Relaxed point defects in HoWSiB2 (P21/m)

Each is one defect in a periodic cell, named by the atoms that it adds and removes. Nearby atoms may have rearranged, and its site needn't be the most stable one. Unless it was free, the lattice is the bulk crystal's, which may come from another functional.

One interstitial H atom (B8HHo4Si4W4), relaxed in r2SCAN with the lattice free:
21
Lattice="5.5885 3.2574 -0.0452 -11.1769 0 0.0904 3.6681 0 7.1005" pbc="T T T"
Si -7.493 0.742 0.244
Si -1.905 0.813 0.199
H 0.457 2.406 0.21
Ho -5.127 0.781 1.703
Ho 0.462 0.774 1.658
W 3.215 2.406 2.09
W -2.381 2.406 2.172
B 5.13 2.406 3.424
B -0.469 2.406 3.486
B 1.355 2.406 3.501
B -3.262 0.775 3.601
B -1.431 0.783 3.62
B 2.326 0.781 3.556
B -4.228 2.406 3.553
B -7.019 0.773 3.666
W -5.123 0.79 5.009
W 0.466 0.765 4.964
Ho 3.251 2.406 5.392
Ho -2.355 2.406 5.457
Si 0.028 2.406 6.914
Si 5.724 2.406 6.854
